Relaxed structures from a DFT study of SiH adsorbed on Ru(0001) precovered with 11.8 F per nm²

They can include metastable forms and reference structures, such as a clean host or a free molecule. Learned potentials proposed many of the starting structures, and made any amorphous part.

A slab (F12HRu64Si), relaxed in rev-vdW-DF2 with the first 32 atoms held:
78
Lattice="10.8425 0 0 -5.4212 9.3898 0 0 0 22.5" pbc="T T F"
Ru 0 1.565 6
Ru 2.711 1.565 6
Ru 5.421 1.565 6
Ru 8.132 1.565 6
Ru -1.355 3.912 6
Ru 1.355 3.912 6
Ru 4.066 3.912 6
Ru 6.777 3.912 6
Ru -2.711 6.26 6
Ru 0 6.26 6
Ru 2.711 6.26 6
Ru 5.421 6.26 6
Ru -4.066 8.607 6
Ru -1.355 8.607 6
Ru 1.355 8.607 6
Ru 4.066 8.607 6
Ru 1.355 0.783 8.138
Ru 4.066 0.783 8.138
Ru 6.777 0.783 8.138
Ru 9.487 0.783 8.138
Ru 0 3.13 8.138
Ru 2.711 3.13 8.138
Ru 5.421 3.13 8.138
Ru 8.132 3.13 8.138
Ru -1.355 5.477 8.138
Ru 1.355 5.477 8.138
Ru 4.066 5.477 8.138
Ru 6.777 5.477 8.138
Ru -2.711 7.825 8.138
Ru 0 7.825 8.138
Ru 2.711 7.825 8.138
Ru 5.421 7.825 8.138
Ru 0.001 1.551 10.26
Ru 2.715 1.563 10.264
Ru 5.433 1.562 10.278
Ru 8.131 1.571 10.307
Ru -1.365 3.918 10.258
Ru 1.368 3.918 10.26
Ru 4.08 3.91 10.263
Ru 6.758 3.909 10.261
Ru -2.717 6.278 10.261
Ru -0.006 6.258 10.307
Ru 2.714 6.266 10.264
Ru 5.421 6.26 10.3
Ru -4.057 8.596 10.263
Ru -1.347 8.598 10.278
Ru 1.348 8.611 10.277
Ru 4.062 8.601 10.264
Ru 9.539 0.746 12.344
Ru 1.378 0.831 12.305
Ru 4.063 0.784 12.313
Ru -0.034 3.149 12.295
Ru 2.68 3.087 12.306
Ru 5.402 3.131 12.345
Ru 8.109 3.2 12.314
Ru 1.412 5.45 12.343
Ru -1.427 5.462 12.314
Ru -2.722 7.841 12.346
Ru 2.743 7.805 12.326
Ru 6.722 0.717 12.379
Ru 3.951 5.405 12.383
Ru 6.853 5.434 12.366
Ru 0.029 7.904 12.378
Ru 5.426 7.96 12.384
F 8.128 1.614 13.796
F -0.043 6.238 13.797
F 1.838 2.067 13.967
F 8.034 4.753 13.979
F 2.706 4.942 14.018
Si 5.4 6.271 14.03
F 0.679 8.998 14.034
F 5.194 9.265 14.02
F 3.967 0.839 14.194
F -0.395 3.355 14.168
F 2.917 7.7 14.248
F 5.483 3.179 14.266
F -2.725 7.748 14.266
H 5.402 6.267 15.517

A slab (F12HRu64Si), relaxed in rev-vdW-DF2 with the first 32 atoms held:
78
Lattice="10.8425 0 0 -5.4212 9.3898 0 0 0 22.5" pbc="T T F"
Ru 0 1.565 6
Ru 2.711 1.565 6
Ru 5.421 1.565 6
Ru 8.132 1.565 6
Ru -1.355 3.912 6
Ru 1.355 3.912 6
Ru 4.066 3.912 6
Ru 6.777 3.912 6
Ru -2.711 6.26 6
Ru 0 6.26 6
Ru 2.711 6.26 6
Ru 5.421 6.26 6
Ru -4.066 8.607 6
Ru -1.355 8.607 6
Ru 1.355 8.607 6
Ru 4.066 8.607 6
Ru 1.355 0.783 8.138
Ru 4.066 0.783 8.138
Ru 6.777 0.783 8.138
Ru 9.487 0.783 8.138
Ru 0 3.13 8.138
Ru 2.711 3.13 8.138
Ru 5.421 3.13 8.138
Ru 8.132 3.13 8.138
Ru -1.355 5.477 8.138
Ru 1.355 5.477 8.138
Ru 4.066 5.477 8.138
Ru 6.777 5.477 8.138
Ru -2.711 7.825 8.138
Ru 0 7.825 8.138
Ru 2.711 7.825 8.138
Ru 5.421 7.825 8.138
Ru 0.007 1.546 10.29
Ru 2.712 1.564 10.278
Ru 5.419 1.559 10.29
Ru 8.123 1.573 10.257
Ru -1.365 3.905 10.262
Ru 1.365 3.897 10.273
Ru 4.061 3.9 10.278
Ru 6.779 3.898 10.259
Ru -2.72 6.27 10.289
Ru -0.006 6.271 10.273
Ru 2.709 6.258 10.276
Ru 5.428 6.257 10.287
Ru -4.069 8.603 10.297
Ru -1.355 8.603 10.279
Ru 1.344 8.607 10.276
Ru 4.068 8.61 10.287
Ru 4.05 0.77 12.317
Ru 8.134 3.132 12.317
Ru -0.034 3.172 12.293
Ru -1.333 5.426 12.298
Ru 6.77 5.438 12.343
Ru 1.33 5.462 12.288
Ru 4.042 5.463 12.305
Ru 2.678 7.811 12.305
Ru 5.415 7.813 12.336
Ru 1.375 0.828 12.363
Ru 6.828 0.752 12.417
Ru 9.447 0.8 12.351
Ru 2.689 3.117 12.373
Ru 5.423 3.186 12.412
Ru -2.668 7.808 12.361
Ru -0.013 7.809 12.382
F 0.022 0.109 13.903
F 2.774 4.586 13.936
F -3.97 7.015 13.913
F 4.067 7.046 13.903
F 1.985 1.986 14.026
F 5.734 4.46 14.046
F -0.25 4.552 13.961
F 1.298 7.188 13.95
F -1.355 7.728 14.022
F 8.09 0.404 14.051
F 8.236 3.19 14.236
Si 5.652 1.693 14.3
F 4.323 0.909 14.826
H 6.363 2.12 15.528

A slab (F12HRu64Si), relaxed in rev-vdW-DF2 with the first 32 atoms held:
78
Lattice="10.8425 0 0 -5.4212 9.3898 0 0 0 22.5" pbc="T T F"
Ru 0 1.565 6
Ru 2.711 1.565 6
Ru 5.421 1.565 6
Ru 8.132 1.565 6
Ru -1.355 3.912 6
Ru 1.355 3.912 6
Ru 4.066 3.912 6
Ru 6.777 3.912 6
Ru -2.711 6.26 6
Ru 0 6.26 6
Ru 2.711 6.26 6
Ru 5.421 6.26 6
Ru -4.066 8.607 6
Ru -1.355 8.607 6
Ru 1.355 8.607 6
Ru 4.066 8.607 6
Ru 1.355 0.783 8.138
Ru 4.066 0.783 8.138
Ru 6.777 0.783 8.138
Ru 9.487 0.783 8.138
Ru 0 3.13 8.138
Ru 2.711 3.13 8.138
Ru 5.421 3.13 8.138
Ru 8.132 3.13 8.138
Ru -1.355 5.477 8.138
Ru 1.355 5.477 8.138
Ru 4.066 5.477 8.138
Ru 6.777 5.477 8.138
Ru -2.711 7.825 8.138
Ru 0 7.825 8.138
Ru 2.711 7.825 8.138
Ru 5.421 7.825 8.138
Ru -0.008 1.552 10.282
Ru 2.716 1.563 10.277
Ru 5.424 1.569 10.268
Ru 8.135 1.562 10.284
Ru -1.365 3.917 10.268
Ru 1.376 3.916 10.273
Ru 4.083 3.905 10.271
Ru 6.758 3.908 10.266
Ru -2.714 6.277 10.261
Ru 0.004 6.258 10.264
Ru 2.724 6.275 10.262
Ru 5.426 6.26 10.305
Ru -4.059 8.593 10.268
Ru -1.355 8.614 10.266
Ru 1.366 8.617 10.269
Ru 4.061 8.604 10.267
Ru 6.753 0.748 12.323
Ru 1.393 0.821 12.32
Ru 4.095 0.751 12.323
Ru 8.136 3.104 12.323
Ru 0.005 3.191 12.297
Ru -1.372 5.506 12.319
Ru 1.372 5.504 12.32
Ru -2.717 7.84 12.341
Ru 0.001 7.795 12.285
Ru 2.706 7.821 12.338
Ru 9.496 0.791 12.437
Ru 2.708 3.095 12.359
Ru 5.426 3.123 12.357
Ru 3.957 5.41 12.375
Ru 6.9 5.405 12.372
Ru 5.419 7.975 12.382
F 0.031 6.394 13.91
F 1.95 1.916 13.985
F 8.805 2.024 13.977
F 2.753 4.77 13.974
F -2.73 4.895 13.993
Si 5.436 6.253 14.01
F 5.129 9.199 14.045
F 4.139 0.649 14.201
F 6.711 0.626 14.201
F -0.004 3.599 14.16
F 2.721 7.697 14.25
F 5.427 3.237 14.271
F -2.78 7.762 14.258
H 5.434 6.267 15.498

A slab (F12HRu64Si), relaxed in rev-vdW-DF2 with the first 32 atoms held:
78
Lattice="10.8425 0 0 -5.4212 9.3898 0 0 0 22.5" pbc="T T F"
Ru 0 1.565 6
Ru 2.711 1.565 6
Ru 5.421 1.565 6
Ru 8.132 1.565 6
Ru -1.355 3.912 6
Ru 1.355 3.912 6
Ru 4.066 3.912 6
Ru 6.777 3.912 6
Ru -2.711 6.26 6
Ru 0 6.26 6
Ru 2.711 6.26 6
Ru 5.421 6.26 6
Ru -4.066 8.607 6
Ru -1.355 8.607 6
Ru 1.355 8.607 6
Ru 4.066 8.607 6
Ru 1.355 0.783 8.138
Ru 4.066 0.783 8.138
Ru 6.777 0.783 8.138
Ru 9.487 0.783 8.138
Ru 0 3.13 8.138
Ru 2.711 3.13 8.138
Ru 5.421 3.13 8.138
Ru 8.132 3.13 8.138
Ru -1.355 5.477 8.138
Ru 1.355 5.477 8.138
Ru 4.066 5.477 8.138
Ru 6.777 5.477 8.138
Ru -2.711 7.825 8.138
Ru 0 7.825 8.138
Ru 2.711 7.825 8.138
Ru 5.421 7.825 8.138
Ru 1.369 8.609 10.249
Ru 0.002 1.549 10.28
Ru 2.708 1.545 10.281
Ru 5.416 1.565 10.254
Ru 8.139 1.555 10.252
Ru -1.35 3.908 10.293
Ru 1.359 3.91 10.278
Ru 4.071 3.914 10.267
Ru 6.792 3.913 10.262
Ru 5.423 6.248 10.279
Ru -2.701 6.257 10.296
Ru 0.008 6.251 10.293
Ru 2.724 6.263 10.28
Ru -4.055 8.611 10.283
Ru -1.357 8.598 10.274
Ru 4.078 8.6 10.304
Ru 4.118 0.783 12.345
Ru 6.715 0.809 12.27
Ru 2.761 3.098 12.311
Ru 5.437 3.145 12.29
Ru -1.339 5.465 12.323
Ru 6.774 5.469 12.308
Ru -2.709 7.833 12.325
Ru 5.468 7.793 12.336
Ru 1.351 0.791 12.379
Ru 9.46 0.821 12.405
Ru 0.05 3.09 12.351
Ru 8.144 3.092 12.373
Ru 1.415 5.448 12.353
Ru 4.059 5.464 12.366
Ru 0.044 7.819 12.354
Ru 2.664 7.818 12.406
F 2.666 0.02 13.921
F 0.073 4.649 13.911
F 5.383 4.593 13.926
F 8.059 4.645 13.914
F -1.356 7.125 13.909
F 5.551 1.03 14.009
F 0.575 1.854 14.029
F 2.77 5.596 14.027
F 8.717 1.955 14.07
F 1.325 7.837 14.057
F 3.015 2.95 14.191
Si 3.96 8.658 14.266
F 5.317 7.874 14.776
H 3.273 9.053 15.523

A slab (F12HRu64Si), relaxed in rev-vdW-DF2 with the first 32 atoms held:
78
Lattice="10.8425 0 0 -5.4212 9.3898 0 0 0 22.5" pbc="T T F"
Ru 0 1.565 6
Ru 2.711 1.565 6
Ru 5.421 1.565 6
Ru 8.132 1.565 6
Ru -1.355 3.912 6
Ru 1.355 3.912 6
Ru 4.066 3.912 6
Ru 6.777 3.912 6
Ru -2.711 6.26 6
Ru 0 6.26 6
Ru 2.711 6.26 6
Ru 5.421 6.26 6
Ru -4.066 8.607 6
Ru -1.355 8.607 6
Ru 1.355 8.607 6
Ru 4.066 8.607 6
Ru 1.355 0.783 8.138
Ru 4.066 0.783 8.138
Ru 6.777 0.783 8.138
Ru 9.487 0.783 8.138
Ru 0 3.13 8.138
Ru 2.711 3.13 8.138
Ru 5.421 3.13 8.138
Ru 8.132 3.13 8.138
Ru -1.355 5.477 8.138
Ru 1.355 5.477 8.138
Ru 4.066 5.477 8.138
Ru 6.777 5.477 8.138
Ru -2.711 7.825 8.138
Ru 0 7.825 8.138
Ru 2.711 7.825 8.138
Ru 5.421 7.825 8.138
Ru 1.36 3.907 10.248
Ru 4.086 3.906 10.249
Ru -0.004 1.55 10.262
Ru 2.711 1.555 10.261
Ru 5.433 1.558 10.277
Ru 8.134 1.571 10.313
Ru -1.356 3.919 10.255
Ru 6.763 3.913 10.262
Ru -2.711 6.276 10.264
Ru -0.002 6.265 10.309
Ru 2.721 6.266 10.253
Ru 5.425 6.264 10.307
Ru -4.06 8.597 10.271
Ru -1.349 8.605 10.283
Ru 1.347 8.616 10.279
Ru 4.066 8.606 10.26
Ru 1.378 0.818 12.316
Ru 4.042 0.82 12.326
Ru 0.001 3.136 12.301
Ru 2.71 3.146 12.271
Ru 5.418 3.137 12.333
Ru 8.134 3.217 12.312
Ru -1.415 5.449 12.321
Ru 1.403 5.434 12.301
Ru 2.716 7.77 12.312
Ru 6.709 0.713 12.385
Ru 9.541 0.721 12.366
Ru 3.982 5.409 12.378
Ru 6.852 5.439 12.376
Ru -2.716 7.844 12.354
Ru 0.025 7.923 12.389
Ru 5.4 7.933 12.413
F 8.104 1.656 13.774
F -0.062 6.257 13.785
F 2.754 4.596 13.957
F 8.095 4.725 13.976
F 0.641 9.04 14.046
Si 5.416 6.242 14.061
F 4.78 9.046 14.063
F 1.448 1.033 14.193
F 3.958 1.011 14.201
F -0.111 3.281 14.196
F 2.705 7.47 14.221
F 5.529 3.22 14.255
F -2.656 7.729 14.267
H 5.398 6.241 15.549
